Relaxed point defects in AgHgPO4 (Fdd2)

Each is one defect in a periodic cell, named by the atoms that it adds and removes. Nearby atoms may have rearranged, and its site needn't be the most stable one. Unless it was free, the lattice is the bulk crystal's, which may come from another functional.

One interstitial H atom (Ag8HHg8O32P8, charge +1), loosely relaxed in r2SCAN:
57
Lattice="5.8692 5.8943 5.5429 -5.8692 5.8943 5.5429 5.8692 -5.8943 5.5429" pbc="T T T"
Ag -0.049 0.118 0.475
Ag 1.403 2.921 2.845
O 2.026 0.824 3.246
O 3.542 3.868 3.924
O -0.724 2.007 4.05
O -2.283 3.882 4.118
P 4.476 2.986 4.804
P -1.447 2.954 5.062
Ag 3.005 0.111 5.598
Ag 0.042 5.901 5.639
O 3.744 2.287 5.935
O -0.439 3.774 5.869
O 2.353 -2.065 5.961
O 5.051 -0.875 6.761
O 6.632 0.971 6.765
O 2.158 4.945 6.79
O -2.23 6.751 6.814
O 3.668 6.867 6.782
O -3.862 4.954 6.94
O 0.973 0.846 7.04
Hg 4.389 -2.892 7.138
Hg 1.505 2.933 7.188
Hg 7.285 2.94 7.174
P 5.86 0.024 7.747
P 2.977 5.855 7.757
P -2.978 5.865 7.858
Ag 1.645 8.726 8.223
Ag -1.472 2.901 8.416
Ag 4.406 2.915 8.364
O 4.028 5.031 8.496
O 6.817 -0.82 8.582
O 4.938 0.834 8.659
O -2.011 5.014 8.679
O 2.08 6.61 8.74
O -0.78 7.862 9.334
O 2.233 1.963 9.633
O 8.119 2.052 9.648
O 0.711 3.863 9.569
O 6.516 3.891 9.633
Hg -0.019 5.889 9.835
Hg 8.724 -0.006 9.887
Hg 5.825 5.892 9.95
Hg 3.039 0.024 10.036
P 1.502 2.971 10.572
P 7.314 2.979 10.609
O -0.224 9.778 10.84
Ag 2.932 5.958 11.146
O 2.512 3.823 11.348
O 6.369 2.132 11.483
O 0.575 2.238 11.541
O 3.522 8.042 11.543
O 5.148 4.978 12.363
Hg 4.337 2.929 12.604
P 5.858 5.871 13.393
O 4.928 6.671 14.279
O 6.725 4.934 14.355
H 6.218 4.517 15.219

One interstitial H atom (Ag8HHg8O32P8, charge -1), loosely relaxed in r2SCAN:
57
Lattice="5.8692 5.8943 5.5429 -5.8692 5.8943 5.5429 5.8692 -5.8943 5.5429" pbc="T T T"
Ag -0.16 0.358 1.008
Ag 1.253 2.891 2.733
O 2.125 0.88 3.374
O 3.483 3.682 3.935
O -2.382 3.791 4.327
O -0.41 2.21 4.563
P 4.455 2.899 4.824
P -1.485 3.025 5.349
O 5.519 3.948 5.386
Ag -0.031 5.983 5.64
Ag 3.051 0.095 5.724
O 2.121 -1.899 5.925
O 3.81 2.22 6.014
O -0.764 4.014 6.249
O 3.255 6.587 6.233
O 5.316 -0.742 6.465
O 6.734 1.212 6.63
O 1.914 4.655 6.729
O -2.096 6.786 6.945
O -3.857 5.123 6.998
O 0.838 0.73 7.115
Hg 1.342 2.727 7.122
Hg 4.48 -3.025 7.249
Hg 7.357 3.109 7.223
P 2.811 5.705 7.44
P 6.064 0.107 7.501
P -2.91 5.933 7.955
O 7.202 -0.743 8.138
O 4.043 5.102 8.11
Ag 4.528 2.888 8.308
O 1.994 6.522 8.448
O 5.176 0.692 8.591
Ag -1.481 2.864 8.694
O -1.995 5.012 8.76
O 2.509 1.893 9.368
O -0.63 7.838 9.44
O 7.942 2.33 9.508
O 0.795 3.668 9.501
O 6.21 4.058 9.651
Hg 8.493 -0.008 9.788
Hg 0.108 5.782 9.781
Hg 3.042 -0.06 9.883
Hg 5.698 6.033 10.005
H 0.154 10.272 10.095
P 1.805 2.885 10.38
P 7.138 3.144 10.543
O 2.879 3.839 10.908
Ag 2.907 5.972 11.111
O 6.257 2.21 11.387
O 1.181 2.077 11.483
O 3.522 7.967 11.717
O 4.955 4.966 12.555
Hg 4.276 2.946 12.697
P 5.768 5.787 13.575
Ag 7.63 2.883 13.683
O 6.644 4.873 14.47
O 4.873 6.624 14.477

N in place of one O atom (Ag8Hg8NO31P8, charge -1), loosely relaxed in r2SCAN:
56
Lattice="5.8692 5.8943 5.5429 -5.8692 5.8943 5.5429 5.8692 -5.8943 5.5429" pbc="T T T"
O 1.867 0.848 3.063
O 3.662 3.748 3.956
O -0.665 2.041 4.059
O -2.248 3.883 4.062
Hg 0.006 0.002 4.412
P 4.382 2.843 5.01
P -1.446 2.958 5.038
Ag 2.85 0.014 5.642
Ag -0.009 5.91 5.618
O 5.348 3.691 5.84
O 2.394 -2.135 5.885
O 3.364 2.147 5.921
O -0.508 3.801 5.904
O 2.307 5.099 6.651
O 3.901 6.928 6.746
O 6.72 0.934 6.828
O 0.711 0.96 6.802
O -3.795 4.98 6.778
O 5.051 -0.848 6.859
O -2.155 6.784 6.874
Hg 4.49 -2.868 7.094
Hg 7.358 2.949 7.16
Hg 1.368 3.078 7.358
P 3.057 5.998 7.676
P 5.905 0.048 7.807
P -3.028 5.882 7.801
Ag 7.293 -2.932 8.31
Ag 4.364 2.987 8.311
Ag 1.421 8.868 8.362
O 2.113 6.817 8.547
O 0.927 -0.816 8.623
Ag -1.474 2.92 8.568
O 3.968 5.142 8.562
O 6.828 -0.825 8.667
O 5.011 0.897 8.705
O -2.191 5.028 8.734
N 0.692 3.798 9.393
O 2.4 1.977 9.642
O 8.099 1.982 9.598
O 6.538 3.857 9.572
O -0.715 7.722 9.659
Hg 0.063 5.744 9.767
Hg 8.801 -0.088 9.918
Hg 2.977 -0.024 9.92
P 1.508 2.936 10.512
P 7.318 2.931 10.555
Ag 2.924 5.927 11.027
Ag -0.013 11.741 11.064
O 0.603 2.082 11.411
O 6.36 2.127 11.442
O 2.408 3.81 11.407
O 3.483 8.028 11.458
O 5.091 4.924 12.289
Hg 4.343 2.936 12.691
P 5.829 5.877 13.284
O 4.824 6.618 14.172

N in place of one O atom (Ag8Hg8NO31P8, charge +1), loosely relaxed in r2SCAN:
56
Lattice="5.8692 5.8943 5.5429 -5.8692 5.8943 5.5429 5.8692 -5.8943 5.5429" pbc="T T T"
O 1.898 0.875 2.963
O 3.667 3.756 3.971
O -0.576 2.075 4.056
O -2.208 3.881 4.056
Hg 0.04 0.05 4.37
P -1.416 2.944 5.04
P 4.346 2.852 5.04
Ag 5.825 5.779 5.533
Ag 2.856 -0.02 5.624
Ag 0.004 5.859 5.584
O 3.284 2.102 5.874
O 2.274 -2.099 5.988
O 5.215 3.704 5.989
O -0.524 3.777 5.963
O 2.333 5.136 6.602
O 5.057 -0.847 6.814
O 0.703 0.887 6.846
O 6.787 0.897 6.778
O -3.649 4.92 6.783
O 4.002 6.903 6.865
Hg 7.404 2.92 7.043
O -1.977 6.702 6.96
Hg 4.502 -2.859 7.131
Hg 1.48 3.041 7.226
P 3.011 6.023 7.687
P 5.917 0.057 7.757
P -2.963 5.852 7.827
Ag 7.344 -2.906 8.224
Ag 4.426 3.063 8.325
O 1.994 6.892 8.425
O 5.035 0.953 8.617
O 6.803 -0.827 8.656
O 3.758 5.144 8.709
Ag -1.412 2.966 8.94
O -2.231 5.025 8.905
N 0.637 3.756 9.28
O 2.431 1.979 9.6
O 8.231 2.13 9.589
O 6.533 3.92 9.562
Hg 0.144 5.78 9.734
O -0.654 7.769 9.746
Hg 8.749 -0.065 9.89
Hg 3.039 -0.017 9.87
P 1.465 2.878 10.437
P 7.306 2.975 10.532
Ag 2.987 5.839 11.057
O 0.498 2.014 11.244
O 6.351 2.065 11.298
O 2.252 3.793 11.387
O 3.495 7.956 11.379
O 4.985 4.904 12.381
Hg 4.408 2.872 12.725
P 5.751 5.885 13.334
Ag 7.295 3.065 13.878
O 4.733 6.709 14.151
O 6.642 5.089 14.314

N in place of one O atom (Ag8Hg8NO31P8, atomic moments summing to 0.9 μB), loosely relaxed in r2SCAN:
56
Lattice="5.8692 5.8943 5.5429 -5.8692 5.8943 5.5429 5.8692 -5.8943 5.5429" pbc="T T T"
O 1.942 0.833 3.057
O 3.657 3.765 3.956
O -0.63 2.025 4.112
O -2.222 3.851 4.104
Hg 0.03 -0.005 4.403
P 4.371 2.86 5.008
P -1.416 2.94 5.094
Ag 2.868 0.011 5.627
Ag 5.816 5.837 5.562
Ag 0.007 5.895 5.591
O 2.402 -2.117 5.887
O 3.346 2.138 5.899
O 5.313 3.703 5.873
O -0.482 3.79 5.958
O 2.308 5.116 6.653
O 5.058 -0.861 6.84
O 0.707 0.939 6.818
O 6.727 0.922 6.802
O -3.731 4.963 6.765
O 3.909 6.936 6.824
O -2.075 6.762 6.883
Hg 7.328 2.955 7.089
Hg 4.451 -2.852 7.17
Hg 1.498 3.044 7.233
P 3.039 5.995 7.711
P 5.912 0.038 7.787
P -2.971 5.858 7.79
Ag 7.309 -2.957 8.284
Ag 4.401 2.989 8.351
Ag 1.406 8.872 8.367
O 6.842 -0.842 8.635
O 3.907 5.121 8.623
O 2.062 6.808 8.559
O 0.883 -0.826 8.661
O 5.022 0.889 8.687
Ag -1.403 2.932 8.732
O -2.14 4.982 8.735
N 0.623 3.761 9.312
O 6.573 3.879 9.543
O 2.341 1.931 9.581
O 8.197 2.046 9.558
O -0.706 7.745 9.671
Hg 0.082 5.766 9.776
Hg 8.77 -0.079 9.914
Hg 2.986 -0.049 9.897
P 1.466 2.885 10.457
P 7.357 2.952 10.525
Ag 2.933 5.918 11.067
O 2.351 3.804 11.3
O 0.525 2.082 11.35
O 6.402 2.109 11.371
O 3.514 8.013 11.521
O 5.003 4.953 12.363
Hg 4.375 2.92 12.679
P 5.816 5.894 13.317
O 4.854 6.702 14.22

Mo in place of one P atom (Ag8Hg8MoO32P7, charge +1), relaxed in r2SCAN:
56
Lattice="5.8692 5.8943 5.5429 -5.8692 5.8943 5.5429 5.8692 -5.8943 5.5429" pbc="T T T"
O 1.94 0.885 3.015
O 3.776 3.986 3.92
O -0.578 2.029 4.079
O -2.189 3.854 4.163
Hg 0.002 0.003 4.25
P 4.493 2.989 4.89
P -1.362 2.919 5.098
Ag 2.98 0.014 5.507
Ag 0 5.893 5.622
O 3.496 2.16 5.702
O 5.429 3.749 5.827
Ag 5.869 5.892 5.814
O 2.249 -2.048 5.992
O -0.416 3.753 5.97
O 0.976 1.02 6.721
O 2.183 5.093 6.732
O -2.188 6.698 6.727
O 5.062 -0.903 6.78
O 6.676 0.904 6.773
O -3.789 4.877 6.876
O 3.785 6.914 6.87
Hg 1.663 3.037 7.051
Hg 4.38 -2.868 7.16
Hg 7.365 2.867 7.158
Mo 0.002 0.002 7.823
P 5.871 0.001 7.757
P -2.999 5.865 7.771
P 2.998 5.927 7.772
Ag 7.344 -2.911 8.309
Ag 4.401 2.917 8.307
Ag -1.621 3.01 8.459
Ag 1.623 8.782 8.456
O 6.8 -0.835 8.638
O 4.945 0.84 8.639
O 3.932 5.014 8.555
O -2.067 5.125 8.728
O 2.071 6.667 8.731
O 1.067 -0.944 8.852
O 2.088 1.91 9.455
O 0.587 3.841 9.46
O -0.592 7.949 9.451
O 6.437 3.867 9.633
O 8.048 2.042 9.7
Hg 0.002 5.897 9.839
Hg 3.05 0.015 9.985
Hg 8.693 -0.009 9.989
P 1.376 2.904 10.434
P 7.229 2.975 10.643
Ag 2.895 5.877 11.05
O 2.377 3.729 11.243
O 0.444 2.141 11.373
O 6.29 2.139 11.521
O 3.622 7.941 11.538
O 4.889 4.877 12.273
Hg 4.211 2.857 12.593
O 4.811 6.844 14.399

Mo in place of one P atom (Ag8Hg8MoO32P7, charge +2, atomic moments summing to 1 μB), relaxed in r2SCAN:
56
Lattice="5.8692 5.8943 5.5429 -5.8692 5.8943 5.5429 5.8692 -5.8943 5.5429" pbc="T T T"
Ag 0.048 -0.014 0.253
O 1.887 0.915 2.944
O 3.796 3.979 3.884
O -0.561 2.063 4.117
Hg -0.004 0.02 4.235
O -2.196 3.875 4.187
P 4.501 2.986 4.869
P -1.392 2.922 5.122
Ag 2.965 -0.03 5.504
O 3.496 2.104 5.616
Ag 0.013 5.849 5.617
O 5.348 3.769 5.875
O 2.163 -2.036 6.084
O -0.491 3.741 6.069
O 1.049 0.982 6.713
O 2.171 5.104 6.732
O 5.043 -0.905 6.8
O 6.683 0.89 6.797
O -2.095 6.649 6.805
O 3.829 6.892 6.828
O -3.761 4.868 6.858
Hg 1.711 3.022 7.003
Hg 7.347 2.867 7.143
Hg 4.418 -2.891 7.152
P 3.023 5.934 7.748
Mo 0.014 -0.002 7.797
P 5.851 0.005 7.775
P -3.019 5.864 7.788
Ag 7.337 -2.878 8.289
Ag 4.425 2.933 8.306
Ag 1.656 8.817 8.436
Ag -1.589 3.063 8.453
O 3.938 5.016 8.547
O 4.92 0.86 8.636
O 6.761 -0.825 8.69
O 2.132 6.724 8.71
O 1.015 -0.946 8.899
O -2.193 5.116 8.851
O 2.081 1.932 9.426
O 0.559 3.865 9.469
O -0.498 7.98 9.47
O 6.504 3.896 9.599
O 8.164 2.1 9.745
Hg 0.041 5.926 9.821
Hg 8.73 0.005 9.949
Hg 3.047 0.044 9.979
P 1.374 2.916 10.416
P 7.237 2.985 10.633
Ag 2.898 5.87 11.031
O 2.382 3.742 11.222
O 0.465 2.13 11.36
O 6.261 2.103 11.418
O 3.574 7.918 11.516
O 4.901 4.869 12.251
Hg 4.219 2.846 12.55
O 4.81 6.884 14.314

Mo in place of one P atom (Ag8Hg8MoO32P7, charge -1), loosely relaxed in r2SCAN:
56
Lattice="5.8692 5.8943 5.5429 -5.8692 5.8943 5.5429 5.8692 -5.8943 5.5429" pbc="T T T"
Ag 0.015 0.008 0.139
O 1.584 0.853 2.623
Ag 1.443 2.966 2.828
O 3.301 -0.838 3.254
Hg -0.001 0.004 4.332
O -0.459 2.018 4.272
O -2.196 3.67 4.255
P 4.28 3.183 4.595
O 3.108 2.414 5.251
P -1.351 2.826 5.257
Ag 3.202 0.122 5.478
O 5.305 3.631 5.616
Ag 0.005 5.905 5.921
O 2.251 -1.919 6.099
O -0.475 3.707 6.156
O 1.107 0.897 6.676
O -3.958 4.732 6.708
O 2.273 5.321 6.685
O -2.262 6.487 6.69
O 3.988 7.063 6.702
Hg 1.784 3.082 6.954
Hg 4.453 -2.76 7.15
Hg 7.279 2.776 7.152
O 4.83 -0.718 7.268
O 6.897 0.736 7.26
P -3.237 5.77 7.646
P 3.257 6.029 7.639
Mo 0.01 0.01 7.769
P 5.87 0.004 8.17
O 4.299 5.041 8.153
Ag 4.421 2.926 8.39
Ag -1.379 3.253 8.627
Ag 1.389 8.542 8.621
O -0.897 1.119 8.8
O 2.599 6.75 8.791
O 6.629 -1 9.033
O 1.014 3.622 9.026
O -1.001 8.184 9.017
O 5.128 0.999 9.056
O 9.573 -1.516 9.315
O 2.208 1.547 9.328
O 8.069 2.231 9.793
O 6.334 3.885 9.806
Hg 3.051 -0.254 9.936
Hg 8.695 0.264 9.924
Hg 0.007 5.907 10.037
P 1.611 2.736 10.145
P 7.229 3.081 10.794
O 2.773 3.52 10.805
Ag 2.677 5.806 11.023
O 0.592 2.279 11.169
O 6.355 2.208 11.702
O 3.634 7.831 11.66
O 4.786 5.023 12.214
Hg 4.091 2.838 12.5
O 6.796 4.792 14.332

Tl in place of one Hg atom (Ag8Hg7O32P8Tl, charge +1), loosely relaxed in r2SCAN:
56
Lattice="5.8692 5.8943 5.5429 -5.8692 5.8943 5.5429 5.8692 -5.8943 5.5429" pbc="T T T"
O 1.76 0.733 3.124
O 3.589 3.858 3.968
O -0.675 2.018 4.056
O -2.258 3.885 4.096
Tl -0.003 0.004 4.443
P 4.378 2.933 4.957
P -1.449 2.964 5.053
Ag 2.977 -0.041 5.654
Ag -0.002 5.892 5.672
O 3.427 2.099 5.819
O 5.294 3.772 5.842
O -0.465 3.781 5.896
O 2.341 -2.121 5.95
O 0.729 0.959 6.663
O 5.059 -0.917 6.805
O 6.666 0.915 6.797
O -3.807 4.916 6.809
O 3.789 6.87 6.8
O 2.28 4.962 6.903
O -2.298 6.827 6.896
Hg 4.442 -2.92 7.102
Hg 1.505 2.946 7.13
Hg 7.297 2.915 7.103
P 5.866 0 7.784
P -3.068 5.842 7.818
P 3.057 5.947 7.818
Ag 7.324 -2.96 8.291
Ag 4.419 2.966 8.291
Ag -1.517 2.941 8.376
Ag 1.513 8.857 8.374
O 0.977 -0.774 8.548
O 6.8 -0.843 8.65
O 4.94 0.847 8.654
O -2.145 5.054 8.74
O 4.105 5.167 8.664
O 2.14 6.742 8.741
O 2.27 2.04 9.505
O 0.666 3.89 9.539
O -0.682 7.9 9.53
O 8.106 2.013 9.631
O 6.525 3.879 9.608
Hg -0.001 5.896 9.842
Hg 2.96 0.03 9.904
Hg 8.777 -0.022 9.904
P 1.483 2.962 10.5
P 7.305 2.931 10.598
Ag 2.893 5.929 11.193
O 0.573 2.114 11.386
O 6.327 2.109 11.444
O 2.436 3.791 11.363
O 3.522 8.011 11.494
O 5.133 4.934 12.21
Hg 4.361 2.947 12.676
P 5.865 5.895 13.221
O 4.885 6.677 14.087
Ag 5.87 5.89 16.574

Tl in place of one Hg atom (Ag8Hg7O32P8Tl, charge -1), loosely relaxed in r2SCAN:
56
Lattice="5.8692 5.8943 5.5429 -5.8692 5.8943 5.5429 5.8692 -5.8943 5.5429" pbc="T T T"
Ag 1.45 2.926 2.839
O 2.182 0.888 3.141
O -0.886 2.257 3.756
O 3.631 3.791 4.083
O -2.493 4.026 4.098
P -1.578 3.045 4.885
P 4.449 2.897 5.068
Ag 2.919 -0.01 5.522
Ag 5.871 5.884 5.69
O 2.423 -2.136 5.758
O -0.576 3.774 5.78
O 5.381 3.744 5.931
O 3.521 2.073 5.953
O 5.065 -0.934 6.765
O 6.666 0.906 6.763
O 2.053 4.887 6.765
O -3.677 5.068 6.788
O 3.682 6.708 6.785
O -2.047 6.887 6.764
O 0.868 0.873 6.964
Hg 4.304 -2.966 7.112
Hg 1.41 2.911 7.136
Hg 7.434 2.947 7.114
P 5.867 -0.013 7.737
P 2.839 5.826 7.744
P -2.83 5.946 7.745
Ag -1.471 2.943 8.328
Ag 1.476 8.823 8.318
Ag 4.405 2.938 8.377
O -1.864 5.075 8.548
O 6.804 -0.843 8.615
O 4.932 0.812 8.621
O 1.876 6.695 8.553
O 3.701 4.99 8.678
O -0.861 0.889 8.794
O 6.73 3.584 9.297
O 8.372 1.848 9.647
O 2.227 2.08 9.62
O 0.614 3.868 9.63
O -0.621 7.899 9.621
Hg 8.861 -0.142 9.931
Hg 2.873 0.115 9.935
Hg 0.004 5.886 9.958
Tl 5.872 5.881 9.955
P 7.44 2.818 10.429
P 1.421 2.976 10.613
Ag 5.865 -0.018 11.022
Ag 2.954 5.886 11.067
O 6.454 2.08 11.335
O 3.425 8.02 11.314
O 0.499 2.128 11.489
O 2.362 3.797 11.486
O 4.98 5.015 12.52
Hg 4.465 2.971 12.681
P 5.87 5.887 13.459
O 6.753 4.984 14.308

Tl in place of one Hg atom (Ag8Hg7O32P8Tl, atomic moments summing to 0.9 μB), loosely relaxed in r2SCAN:
56
Lattice="5.8692 5.8943 5.5429 -5.8692 5.8943 5.5429 5.8692 -5.8943 5.5429" pbc="T T T"
Ag 1.467 2.95 2.787
O 1.993 0.847 3.092
O -0.814 2.213 3.827
O 3.58 3.791 4.053
O -2.422 4.006 4.104
Tl -0.001 0.004 4.405
P -1.521 3.045 4.926
P 4.393 2.888 5.035
Ag 2.889 -0.057 5.6
Ag -0.002 5.891 5.559
Ag 5.869 5.89 5.625
O 2.358 -2.142 5.842
O -0.519 3.811 5.798
O 3.457 2.032 5.887
O 5.292 3.744 5.925
O 5.049 -0.906 6.76
O 6.682 0.908 6.755
O 2.088 4.948 6.83
O -3.721 5.006 6.773
O -2.101 6.841 6.826
O 3.709 6.78 6.767
O 0.833 0.903 6.923
Hg 4.386 -2.951 7.104
Hg 7.348 2.948 7.105
Hg 1.441 2.94 7.151
P 5.867 0.001 7.737
P -2.932 5.902 7.767
P 2.92 5.89 7.767
Ag -1.507 2.944 8.321
Ag 4.407 2.951 8.336
O 6.792 -0.842 8.612
O 4.946 0.844 8.616
O -2.013 5.057 8.647
O 3.862 5.055 8.639
O 2 6.739 8.643
O 0.901 -0.864 8.762
O 6.671 3.688 9.378
O 8.277 1.894 9.642
O 2.274 2.107 9.591
O 0.631 3.889 9.606
O -0.648 7.901 9.594
Hg 8.833 -0.116 9.924
Hg 2.904 0.122 9.922
Hg -0.002 5.899 9.885
P 7.377 2.851 10.471
P 1.464 3.005 10.582
Ag 2.982 5.944 11.135
O 6.378 2.078 11.341
O 2.404 3.856 11.434
O 3.498 8.033 11.378
O 0.57 2.143 11.472
O 5.043 4.987 12.462
Hg 4.429 2.953 12.696
P 5.868 5.894 13.431
Ag 7.373 2.958 13.866
O 4.96 6.761 14.294

Cr in place of one P atom (Ag8CrHg8O32P7, charge +1), loosely relaxed in r2SCAN:
56
Lattice="5.8692 5.8943 5.5429 -5.8692 5.8943 5.5429 5.8692 -5.8943 5.5429" pbc="T T T"
O 1.962 0.873 3.061
O 3.659 3.926 3.964
O -0.638 2.025 4.087
O -2.233 3.866 4.143
Hg 0.003 0.002 4.271
P 4.459 2.978 4.914
P -1.417 2.93 5.095
Ag 2.949 0.004 5.554
Ag 0.001 5.895 5.6
Ag 5.869 5.893 5.711
O 3.525 2.121 5.773
O 5.396 3.791 5.808
O 2.331 -2.081 5.982
O -0.464 3.757 5.967
O 5.075 -0.916 6.782
O 6.662 0.918 6.776
O 0.942 0.957 6.75
O 2.174 5.054 6.76
O -2.174 6.736 6.756
O -3.773 4.907 6.868
O 3.769 6.885 6.865
Hg 1.608 3.001 7.048
Hg 4.421 -2.903 7.157
Hg 7.32 2.904 7.154
Cr 0.002 0.001 7.767
P 5.87 0.002 7.763
P -2.976 5.876 7.786
P 2.977 5.914 7.788
Ag 7.337 -2.922 8.322
Ag 4.406 2.926 8.322
Ag -1.553 2.976 8.43
Ag 1.557 8.813 8.426
O 6.807 -0.83 8.64
O 4.935 0.834 8.641
O 3.912 5.025 8.604
O 0.971 -0.909 8.732
O -2.041 5.098 8.713
O 2.043 6.692 8.716
O 2.205 1.97 9.501
O 0.61 3.828 9.467
O -0.615 7.963 9.461
O 6.5 3.87 9.636
O 8.097 2.031 9.68
Hg 0 5.896 9.842
Hg 2.995 0.011 9.96
Hg 8.746 -0.006 9.963
P 1.409 2.916 10.456
P 7.286 2.965 10.637
Ag 2.928 5.889 11.099
O 2.345 3.77 11.315
O 0.474 2.102 11.352
O 6.339 2.137 11.515
O 3.543 7.976 11.531
O 4.922 4.939 12.302
Hg 4.264 2.893 12.588
O 4.91 6.804 14.282

Cr in place of one P atom (Ag8CrHg8O32P7, charge -1, atomic moments summing to 1.8 μB), loosely relaxed in r2SCAN:
56
Lattice="5.8692 5.8943 5.5429 -5.8692 5.8943 5.5429 5.8692 -5.8943 5.5429" pbc="T T T"
Ag 1.474 2.969 2.808
O 1.951 0.853 3.09
O -0.674 2.043 4.017
O 3.663 3.839 4.028
O -2.216 3.911 4.016
Hg 0.002 0.008 4.488
P 4.49 2.923 4.974
P -1.458 2.971 4.995
Ag 2.95 -0.013 5.588
Ag 0.006 5.898 5.583
Ag 5.868 5.89 5.67
O 2.422 -2.143 5.849
O 5.437 3.75 5.844
O 3.595 2.073 5.87
O -0.535 3.792 5.896
O 0.893 0.977 6.652
O 5.085 -0.93 6.811
O 6.654 0.927 6.805
O -3.732 4.972 6.81
O 2.165 4.956 6.796
O -2.165 6.831 6.793
O 3.724 6.82 6.801
Hg 1.526 2.939 7.041
Hg 4.382 -2.942 7.192
Hg 7.359 2.939 7.194
P 5.87 0.001 7.784
P -2.964 5.918 7.779
P 2.967 5.871 7.776
Ag 4.403 2.929 8.347
Ag -1.531 2.988 8.366
Ag 1.535 8.797 8.363
O 3.93 5.046 8.624
O 6.814 -0.818 8.667
O 4.927 0.822 8.664
O -2.026 5.111 8.672
O 2.031 6.675 8.675
O 1.056 -0.936 8.811
O 8.068 1.993 9.545
O 0.591 3.872 9.53
O -0.595 7.906 9.521
O 2.213 2.054 9.575
O 6.53 3.863 9.57
Hg 2.911 0.025 9.942
Hg 8.829 -0.018 9.941
Hg 0.002 5.892 9.919
P 7.324 2.932 10.536
P 1.383 2.965 10.523
Ag 2.928 5.91 11.127
O 0.444 2.134 11.398
O 6.409 2.11 11.446
O 2.274 3.823 11.413
O 3.455 8.041 11.403
O 4.959 4.921 12.203
Hg 4.338 2.954 12.585
Cr 5.867 5.893 13.394
O 4.823 6.831 14.37

Cr in place of one P atom (Ag8CrHg8O32P7, atomic moments summing to 0.9 μB), loosely relaxed in r2SCAN:
56
Lattice="5.8692 5.8943 5.5429 -5.8692 5.8943 5.5429 5.8692 -5.8943 5.5429" pbc="T T T"
Ag 0.002 -0.002 0.126
O 1.956 0.859 3.073
O 3.669 3.905 4.008
O -0.642 2.03 4.056
O -2.222 3.888 4.091
Hg 0.009 -0.001 4.373
P -1.426 2.947 5.047
P 4.47 2.954 4.951
Ag 2.953 0.002 5.573
Ag 0.01 5.89 5.618
O 3.55 2.106 5.824
O 5.42 3.762 5.835
O 2.366 -2.111 5.916
O -0.489 3.771 5.932
O 0.919 0.961 6.694
O 5.075 -0.924 6.801
O 6.662 0.923 6.793
O -3.748 4.928 6.844
O 2.177 4.995 6.783
O -2.166 6.787 6.777
O 3.753 6.858 6.845
Hg 1.557 2.956 7.076
Hg 4.387 -2.915 7.176
Hg 7.356 2.912 7.171
Cr 0.008 -0.007 7.805
P 5.871 0 7.774
P -2.966 5.896 7.78
P 2.976 5.888 7.783
Ag 7.348 -2.924 8.333
Ag 4.399 2.925 8.335
Ag -1.534 2.982 8.416
Ag 1.551 8.796 8.42
O 3.927 5.035 8.619
O 1.067 -0.914 8.727
O 6.81 -0.825 8.653
O 4.937 0.828 8.655
O -2.034 5.108 8.699
O 2.043 6.674 8.704
O 2.2 1.986 9.548
O 0.612 3.852 9.504
O -0.613 7.933 9.497
O 8.1 2.002 9.624
O 6.512 3.857 9.602
Hg 0.003 5.893 9.887
Hg 2.973 0.013 9.965
Hg 8.777 -0.012 9.962
P 1.404 2.937 10.496
P 7.307 2.941 10.586
Ag 2.934 5.887 11.123
O 0.458 2.129 11.385
O 2.326 3.784 11.365
O 6.378 2.115 11.477
O 3.517 8.002 11.47
O 4.955 4.924 12.245
Hg 4.323 2.93 12.613
O 4.835 6.798 14.284

Si in place of one P atom (Ag8Hg8O32P7Si, charge +1), loosely relaxed in r2SCAN:
56
Lattice="5.8692 5.8943 5.5429 -5.8692 5.8943 5.5429 5.8692 -5.8943 5.5429" pbc="T T T"
Ag 1.459 2.957 2.855
O 1.971 0.848 3.156
O -0.814 2.015 4.028
O 3.622 3.84 4.008
O -2.408 3.859 4.129
Hg -0.001 0.008 4.41
P 4.453 2.932 4.975
P -1.515 2.962 5.045
Ag 2.988 -0.078 5.6
Ag 0.006 5.89 5.599
O 3.551 2.014 5.799
O -0.515 3.802 5.837
O 5.29 3.815 5.905
O 2.343 -2.134 6.062
O 0.949 0.888 6.701
O 5.067 -0.93 6.809
O 6.664 0.942 6.805
O -3.792 5.026 6.795
O -2.157 6.846 6.844
O 3.773 6.77 6.775
O 2.147 4.941 6.856
Hg 1.539 2.897 7.021
Hg 4.53 -3.016 7.148
Hg 7.223 3.014 7.149
P 5.866 0.008 7.77
P -2.989 5.916 7.788
P 2.984 5.881 7.781
Ag -1.507 2.946 8.307
Ag 4.414 2.953 8.391
O 6.81 -0.822 8.647
O 4.92 0.841 8.645
O -0.841 0.974 8.725
O -2.067 5.032 8.654
O 3.903 5.058 8.686
O 2.065 6.766 8.651
O 2.247 2.057 9.549
O 0.522 3.822 9.564
O 6.676 3.891 9.583
O -0.518 7.971 9.56
O 8.283 2.054 9.677
Hg 0.001 5.895 9.819
Hg 2.947 0.045 9.906
Hg 8.805 -0.031 9.898
P 1.411 2.957 10.521
P 7.376 2.936 10.592
Ag 2.88 5.965 11.135
O 0.57 2.067 11.441
O 6.378 2.087 11.374
O 2.313 3.87 11.351
O 3.507 8.031 11.586
O 4.936 4.994 12.24
Hg 4.329 2.992 12.556
Si 5.869 5.893 13.252
Ag 7.378 2.958 13.86
O 6.703 4.923 14.283
Ag 5.87 5.88 16.244
